Relaxed crystal structures

GeS2 (P21/c), relaxed in HSE06+D3:
{"group": "P2_1/c", "cell": {"a": 6.665, "b": 15.955, "c": 11.143, "beta": 90.79}, "sites": [["Ge", "4e", 0.1534, 0.1522, 0.2783], ["Ge", "4e", 0.1799, 0.6931, 0.7748], ["Ge", "4e", 0.3233, 0.1503, 0.7211], ["Ge", "4e", 0.3428, 0.5027, 0.7013], ["S", "4e", 0.0663, 0.1682, 0.5981], ["S", "4e", 0.175, 0.6752, 0.2138], ["S", "4e", 0.1833, 0.6107, 0.6155], ["S", "4e", 0.2214, 0.035, 0.3786], ["S", "4e", 0.27, 0.1133, 0.1007], ["S", "4e", 0.3254, 0.2445, 0.8654], ["S", "4e", 0.328, 0.0238, 0.8032], ["S", "4e", 0.4249, 0.6657, 0.9042]]}

Ge3Te4 (R-3m), relaxed in HSE06+D3:
{"group": "R-3m", "cell": {"a": 3.978, "c": 38.943}, "sites": [["Ge", "3a", 0, 0, 0], ["Ge", "6c", 0, 0, 0.2421], ["Te", "6c", 0, 0, 0.1304], ["Te", "6c", 0, 0, 0.3763]]}
